Relaxed crystal structures

HgGa2Te4 (I-4), relaxed in r2SCAN+rVV10:
{"group": "I-4", "cell": {"a": 6.147, "c": 11.787}, "sites": [["Hg", "2a", 0, 0, 0], ["Ga", "2b", 0, 0, 0.5], ["Ga", "2c", 0, 0.5, 0.25], ["Te", "8g", 0.2223, 0.2491, 0.6392]]}

Cs2HgTe (Fm-3m), relaxed in r2SCANh:
{"group": "Fm-3m", "cell": {"a": 8.998}, "sites": [["Cs", "8c", 0.25, 0.25, 0.25], ["Hg", "4a", 0, 0, 0], ["Te", "4b", 0.5, 0.5, 0.5]]}
